Relaxed structures: R3m BaTiO3(11-20) on Fm-3m CaF2(110)

3 cells of BaTiO3(11-20) on 3 of CaF2(110), with [0001] along [1-1-2]; the film is strained by −4.0% and −4.3% in the plane and +2.4% along its normal. The learned potential PET-MAD placed the film on the substrate, for up to three pairs of terminations. DFT then relaxed up to 6 Å on each side of the interface, with the rest of the substrate held and the rest of the film rigid, and the same atoms of each slab alone.

The interface (21 Ba, 30 Ca, 60 F, 63 O and 21 Ti atoms), relaxed in r2SCAN+rVV10:
195
Lattice="3.8374 5.4269 0 -7.6747 5.4269 0 0 0 53.76" pbc="T T F"
F 0.003 1.426 7.41
F -3.834 4 7.418
F 0.003 4 7.418
F -3.835 6.853 7.41
F 0.003 6.853 7.41
F -3.834 9.427 7.418
Ca -1.916 2.713 7.598
Ca -5.753 8.14 7.598
Ca -1.916 8.14 7.598
Ca -7.673 5.427 9.269
Ca -3.836 5.427 9.269
Ca 0.001 5.427 9.269
F -5.754 4.078 9.374
F -1.916 4.078 9.374
F 1.921 4.078 9.374
F -5.754 6.775 9.372
F -1.917 6.775 9.372
F 1.921 6.775 9.372
F 0.001 1.355 11.256
Ca -1.918 2.713 11.292
Ca 1.919 2.713 11.292
F -3.836 4.071 11.257
F 0.001 4.071 11.257
F -3.836 6.782 11.256
F 0.001 6.782 11.256
Ca -1.918 8.14 11.292
F -3.836 9.498 11.257
Ca 0 0 13.186
F -1.919 1.357 13.186
F -5.756 4.07 13.186
F -1.919 4.07 13.186
F 1.919 4.07 13.186
Ca -3.837 5.427 13.186
Ca 0 5.427 13.186
F -5.756 6.784 13.186
F -1.919 6.784 13.186
F 0 1.357 15.105
Ca -1.919 2.713 15.105
Ca 1.919 2.713 15.105
F -3.837 4.07 15.105
F 0 4.07 15.105
F -3.837 6.784 15.105
F 0 6.784 15.105
Ca -1.919 8.14 15.105
F -3.837 9.497 15.105
Ca 0 0 17.023
F -1.919 1.357 17.023
F -5.756 4.07 17.023
F -1.919 4.07 17.023
F 1.919 4.07 17.023
Ca -3.837 5.427 17.023
Ca 0 5.427 17.023
F -5.756 6.784 17.023
F -1.919 6.784 17.023
F 0 1.357 18.942
Ca -1.919 2.713 18.942
Ca 1.919 2.713 18.942
F -3.837 4.07 18.942
F 0 4.07 18.942
F -3.837 6.784 18.942
F 0 6.784 18.942
Ca -1.919 8.14 18.942
F -3.837 9.497 18.942
F -5.777 4.121 20.802
F 1.863 4.098 20.791
Ca -3.784 5.396 20.831
F -1.89 6.787 20.8
Ca -0.034 0.033 20.868
F -1.853 4.04 20.905
Ca -0.025 5.414 20.936
F -5.708 6.784 20.858
F 1.848 6.792 20.978
F -3.806 3.977 22.647
Ca -1.964 8.218 22.625
Ca -5.731 8.172 22.66
F -3.978 9.512 22.683
F 0.067 1.404 22.78
F -3.669 6.718 22.765
Ca -1.964 2.606 22.986
F 0.088 4.058 22.955
F -0.238 6.737 23.018
F -5.86 4.225 24.231
Ca -4.021 5.36 24.563
F -5.479 7.158 24.593
F -2.1 4.13 24.727
F 2.008 6.324 24.679
Ca -7.29 5.83 24.847
Ca -0.122 5.309 24.937
F -2.802 6.3 26.245
O 0.699 3.654 26.311
F -4.147 9.86 26.395
O -5.381 5.31 26.501
O -0.221 7.098 26.45
Ba -4.748 7.641 27.494
O 0.276 1.291 27.602
Ba -3.436 3.99 27.715
Ti -1.42 6.761 27.741
Ti -0.124 3.155 27.839
Ti -6.535 4.906 27.819
O -1.036 4.881 27.79
Ba 1.705 5.813 27.778
O -2.237 8.499 27.846
O -1.577 2.624 29.144
O 1.048 3.545 29.16
O -5.42 5.393 29.23
O -2.907 6.258 29.218
O -0.279 7.152 29.208
O -4.134 9.891 29.248
O -3.469 4 30.621
Ba -0.911 4.911 30.649
Ti -4.084 5.839 30.609
O 1.646 5.817 30.632
Ba 0.385 1.305 30.669
Ti -2.837 2.195 30.653
Ti 2.343 4.014 30.672
O -4.754 7.634 30.68
Ba -2.179 8.527 30.651
O -1.537 2.657 32.085
O 1.009 3.571 32.073
O -5.388 5.362 32.097
O -2.806 6.271 32.1
O -0.247 7.179 32.066
O -4.107 9.899 32.101
O 0.43 1.32 33.549
Ti -0.325 3.075 33.528
Ba -3.471 4.008 33.535
Ti -6.721 4.884 33.528
O -0.849 4.938 33.549
Ba 1.646 5.817 33.535
Ti -1.604 6.693 33.528
Ba -4.75 7.626 33.535
O -2.129 8.556 33.549
O -1.512 2.675 34.961
O 1.048 3.582 35.029
O -5.347 5.391 35.029
O -2.791 6.293 34.961
O -0.231 7.2 35.029
O -4.07 9.911 34.961
Ba 0.367 1.295 36.43
Ti -2.884 2.17 36.424
O -3.408 4.034 36.444
Ti 2.233 3.979 36.424
Ba -0.912 4.913 36.43
Ti -4.163 5.788 36.424
O 1.709 5.843 36.444
O -4.687 7.652 36.444
Ba -2.191 8.531 36.43
O -1.51 2.678 37.925
O 1.046 3.579 37.857
O -5.349 5.388 37.857
O -2.789 6.296 37.925
O -0.233 7.197 37.857
O -4.068 9.914 37.925
O 0.43 1.32 39.34
Ti -0.325 3.075 39.319
Ba -3.471 4.008 39.326
Ti -6.721 4.884 39.319
O -0.849 4.938 39.34
Ba 1.646 5.817 39.326
Ti -1.604 6.693 39.319
Ba -4.75 7.626 39.326
O -2.129 8.556 39.34
O -1.512 2.675 40.752
O 1.048 3.582 40.821
O -5.347 5.391 40.821
O -2.791 6.293 40.752
O -0.231 7.2 40.821
O -4.07 9.911 40.752
Ba 0.406 1.313 42.194
Ti -2.761 2.224 42.226
O -3.435 4.031 42.222
Ti 2.355 4.033 42.226
Ba -0.873 4.931 42.194
Ti -4.04 5.842 42.226
O 1.682 5.84 42.222
O -4.714 7.649 42.222
Ba -2.152 8.549 42.194
O 1.023 3.569 43.64
O -5.373 5.378 43.64
O -0.257 7.187 43.64
O -1.593 2.647 43.689
O -2.872 6.265 43.689
O -4.151 9.883 43.689
Ti -0.063 3.186 45.033
Ti -6.459 4.995 45.033
Ti -1.343 6.804 45.033
O 0.248 1.263 45.171
O -1.031 4.881 45.171
O -2.31 8.499 45.171
Ba -3.433 4.03 45.284
Ba 1.683 5.839 45.284
Ba -4.712 7.648 45.284
O 1.048 3.579 46.336
O -5.348 5.388 46.336
O -0.231 7.197 46.336

The strained slab of R3m BaTiO3(11-20) alone (21 Ba, 63 O and 21 Ti atoms), relaxed in r2SCAN+rVV10:
105
Lattice="3.8374 5.4269 0 -7.6747 5.4269 0 0 0 33.6" pbc="T T F"
O 1.006 3.581 6.911
O -5.389 5.39 6.911
O -0.273 7.199 6.911
Ba -3.488 4.027 7.958
Ba 1.629 5.836 7.958
Ba -4.767 7.645 7.958
O 0.199 1.26 8.069
O -1.08 4.878 8.069
O -2.359 8.496 8.069
Ti -0.115 3.184 8.198
Ti -6.511 4.993 8.198
Ti -1.394 6.802 8.198
O -1.648 2.643 9.543
O -2.927 6.261 9.543
O -4.206 9.879 9.543
O 0.964 3.566 9.605
O -5.431 5.375 9.605
O -0.315 7.184 9.605
Ba 0.359 1.316 11.028
Ti -2.804 2.231 11.008
O -3.494 4.025 11.012
Ti 2.312 4.04 11.008
Ba -0.92 4.934 11.028
Ti -4.083 5.849 11.008
O 1.622 5.834 11.012
O -4.773 7.643 11.012
Ba -2.199 8.551 11.028
O -1.555 2.676 12.45
O -2.834 6.294 12.45
O -4.113 9.911 12.45
O 0.997 3.578 12.451
O -5.399 5.387 12.451
O -0.282 7.196 12.451
O 0.418 1.34 13.911
Ti -0.337 3.094 13.89
Ba -3.482 4.028 13.897
Ti -6.732 4.903 13.89
O -0.861 4.958 13.911
Ba 1.635 5.837 13.897
Ti -1.616 6.712 13.89
Ba -4.761 7.646 13.897
O -2.14 8.576 13.911
O -1.523 2.694 15.324
O -2.802 6.312 15.324
O -4.081 9.93 15.324
O 1.037 3.602 15.392
O -5.358 5.411 15.392
O -0.242 7.22 15.392
Ba 0.356 1.314 16.793
Ti -2.895 2.19 16.786
Ti 2.222 3.999 16.786
O -3.419 4.053 16.807
Ba -0.923 4.932 16.793
Ti -4.174 5.808 16.786
O 1.697 5.862 16.807
O -4.698 7.671 16.807
Ba -2.203 8.55 16.793
O 1.035 3.599 18.219
O -5.36 5.408 18.219
O -0.244 7.217 18.219
O -1.521 2.697 18.288
O -2.8 6.315 18.288
O -4.079 9.933 18.288
O 0.418 1.34 19.703
Ti -0.337 3.094 19.682
Ba -3.482 4.028 19.689
Ti -6.732 4.903 19.682
O -0.861 4.958 19.703
Ba 1.635 5.837 19.689
Ti -1.616 6.712 19.682
Ba -4.761 7.646 19.689
O -2.14 8.576 19.703
O -1.523 2.694 21.115
O -2.802 6.312 21.115
O -4.081 9.93 21.115
O 1.037 3.602 21.183
O -5.358 5.411 21.183
O -0.242 7.22 21.183
Ba 0.395 1.332 22.557
Ti -2.772 2.243 22.589
O -3.446 4.051 22.585
Ti 2.344 4.052 22.589
Ba -0.884 4.95 22.557
Ti -4.052 5.861 22.589
O 1.671 5.859 22.585
O -4.725 7.668 22.585
Ba -2.163 8.568 22.557
O 1.011 3.589 24.002
O -5.384 5.397 24.002
O -0.268 7.206 24.002
O -1.604 2.667 24.052
O -2.883 6.285 24.052
O -4.162 9.903 24.052
Ti -0.075 3.206 25.396
Ti -6.47 5.015 25.396
Ti -1.354 6.824 25.396
O 0.237 1.282 25.534
O -1.042 4.9 25.534
O -2.321 8.518 25.534
Ba -3.444 4.05 25.646
Ba 1.672 5.859 25.646
Ba -4.723 7.668 25.646
O 1.037 3.599 26.698
O -5.359 5.408 26.698
O -0.242 7.217 26.698
